Relaxed surfaces of CsAsS3 (Cmce)

Miller indices refer to the conventional cell with roughly a = 7.8 Å, b = 7.7 Å, c = 20.6 Å. A slab's termination, or an adsorbate's site, needn't be the most stable one. Unless it was free, the lattice is the bulk crystal's, which may come from another functional.

A (211) slab (28 As, 28 Cs and 84 S atoms), relaxed in r2SCAN+rVV10 with the first 62 atoms held:
140
Lattice="17.2103 0 0 -6.8543 20.8846 0 0 0 30.4647" pbc="T T F"
As 7.064 17.706 12.576
As -2.035 20.328 12.764
As 10.491 9.845 13.01
Cs 13.504 1.481 13.148
S 4.798 1.579 13.113
S -4.398 17.904 13.129
S -0.753 7.443 13.237
Cs 1.806 11.895 13.314
S 10.512 11.976 13.38
S -0.971 9.477 13.468
S 4.031 17.846 13.472
S 7.676 7.386 13.581
S -4.18 19.901 13.576
S 13.404 4.886 13.669
Cs 4.899 4.967 13.734
S 7.458 9.419 13.811
S 1.907 15.283 13.936
Cs 10.411 15.382 13.901
S 4.249 19.843 13.92
As 13.424 7.018 14.038
As 1.886 17.418 14.284
As 9.997 20.041 14.472
As 5.313 9.557 14.718
S -0.38 1.292 14.821
S 7.634 17.616 14.837
Cs 8.326 1.193 14.856
S 11.279 7.156 14.946
Cs -3.372 11.608 15.022
S 5.334 11.689 15.088
S 11.061 9.189 15.176
S -1.147 17.559 15.18
S 2.498 7.098 15.289
S 7.852 19.613 15.285
S 8.226 4.599 15.377
Cs -0.279 4.68 15.442
S 2.28 9.132 15.519
S -3.271 14.996 15.644
Cs 5.233 15.094 15.609
S -0.929 19.556 15.628
As 8.246 6.73 15.746
As -3.292 17.131 15.992
As 4.819 19.754 16.18
As 0.135 9.27 16.427
S 11.653 1.004 16.529
S 2.456 17.329 16.545
Cs 3.148 0.906 16.564
S 6.101 6.869 16.654
Cs 8.661 11.32 16.731
S 0.156 11.402 16.796
S 5.883 8.902 16.884
S 10.885 17.271 16.888
S 14.531 6.811 16.997
S 2.674 19.326 16.993
S 3.048 4.311 17.085
Cs 11.753 4.393 17.15
S -2.898 8.844 17.227
Cs 0.055 14.807 17.317
S -6.107 19.268 17.336
S 8.761 14.709 17.352
As 3.069 6.443 17.454
As 8.74 16.844 17.7
As -0.359 19.466 17.889
S 2.587 18.7 8.332
S 6.218 8.281 8.397
Cs 0.728 12.732 8.541
S 6.055 10.309 8.734
S 2.67 20.722 8.734
S 0.537 16.016 9.023
As 0.436 18.167 9.08
As 3.875 10.447 9.536
Cs 6.816 2.085 9.954
S -2.784 18.385 10.015
S 0.806 7.737 10.115
S 3.806 12.543 10.135
Cs 12.448 12.533 10.263
S 6.832 5.452 10.372
S 0.631 9.77 10.376
S -2.63 20.385 10.5
As 6.719 7.593 10.565
Cs 3.749 15.983 10.566
S -4.816 15.745 10.757
As -4.905 17.891 10.862
As 3.248 20.659 10.988
As -1.488 10.035 11.272
S 4.547 7.659 11.395
S -1.404 12.216 11.45
S 0.88 18.206 11.355
S 10.046 1.874 11.493
Cs 1.524 1.78 11.647
S 4.246 9.677 11.676
S 9.17 18.133 11.691
Cs 6.947 12.157 11.759
S 1.142 20.188 11.844
S 12.863 7.643 11.858
Cs 10.078 5.279 12.08
S 12.619 9.673 12.091
Cs -1.502 15.687 12.187
S 9.381 20.12 12.207
S 1.385 5.064 12.257
As 1.394 7.213 12.304
S 7.026 15.565 12.307
S 6.534 0.722 18.158
As 12.166 9.075 18.16
S 12.174 11.223 18.208
Cs 15.061 0.601 18.278
S -2.676 17.053 18.258
S 0.941 6.614 18.374
Cs 3.481 11.008 18.385
S 0.696 8.645 18.607
S 5.563 16.984 18.621
Cs 6.612 4.131 18.705
S 9.313 6.611 18.789
Cs 12.035 14.508 18.817
S -2.465 19.04 18.774
S 14.964 4.072 19.015
S 3.514 14.414 18.972
S 9.012 8.629 19.07
S 5.825 18.966 19.11
As 15.047 6.252 19.193
As 3.457 16.513 19.477
As -5.6 19.281 19.603
S 1.165 0.542 19.708
Cs 9.81 0.305 19.899
As 6.841 8.695 19.9
S 9.335 16.787 19.965
S 12.929 6.518 20.088
S 6.727 10.836 20.092
Cs 1.111 3.754 20.202
S 9.753 3.745 20.33
S 12.754 8.551 20.35
S 9.489 18.787 20.45
Cs 6.743 14.202 20.511
As 9.684 5.841 20.929
S 13.023 0.272 21.441
As 6.269 19.005 21.385
S 7.505 5.978 21.731
S 4.035 16.45 21.731
Cs 12.832 3.555 21.923
S 7.341 8.006 22.068
S 4.118 18.473 22.133
